Relaxed point defects in ThSi2N2 (P-3m1)

Each is one defect in a periodic cell, named by the atoms that it adds and removes. Nearby atoms may have rearranged, and its site needn't be the most stable one. Unless it was free, the lattice is the bulk crystal's, which may come from another functional.

One N vacancy (N19Si20Th10), relaxed in r2SCAN+D4:
49
Lattice="5.7593 3.3251 6.4882 -3.8395 6.6503 6.4882 -3.8395 -6.6503 6.4882" pbc="T T T"
Si -1.898 1.133 3.62
Si 1.889 1.136 3.624
N -0.023 -2.232 5.43
N -1.9 1.143 5.378
N 1.896 1.139 5.38
N -0.012 4.395 5.388
Th -1.851 -3.276 6.483
Th 0.007 0.027 6.455
Th -1.91 3.309 6.501
Th 1.915 3.333 6.471
N -1.902 -1.096 7.536
N 1.918 -1.086 7.534
N -3.856 2.184 7.544
N 0.022 2.212 7.548
N 3.82 2.194 7.539
N -1.916 5.542 7.53
Si -3.843 -4.431 9.059
Si -1.922 -1.111 9.295
Si 1.914 -1.096 9.288
Si -3.854 2.209 9.301
Si 0.005 2.213 9.303
Si 3.833 2.219 9.298
Si 1.909 5.548 9.283
Si -1.92 5.553 9.288
Si -3.846 -2.251 10.119
Si 0.014 -2.197 10.203
Si -5.789 1.121 10.204
Si -1.92 1.109 10.166
Si 1.919 1.095 10.211
Si -3.844 4.43 10.156
Si -0.004 4.433 10.167
N -1.893 1.107 11.929
N -0.007 4.431 11.922
N 1.924 7.79 11.93
N 0.053 -2.176 11.97
N 1.909 1.044 11.976
N -5.839 1.146 11.97
Th -3.871 0.001 12.933
Th -0.08 0.05 12.986
Th -1.913 3.343 12.992
Th 1.923 3.327 12.951
Th -0.015 6.641 12.954
Th 1.907 9.893 12.984
N -1.967 -1.076 14.013
N -3.843 2.226 14.023
N 0.001 2.239 14.033
Si -3.849 2.229 15.781
Si -0.002 2.221 15.791
Si -1.929 1.118 16.656
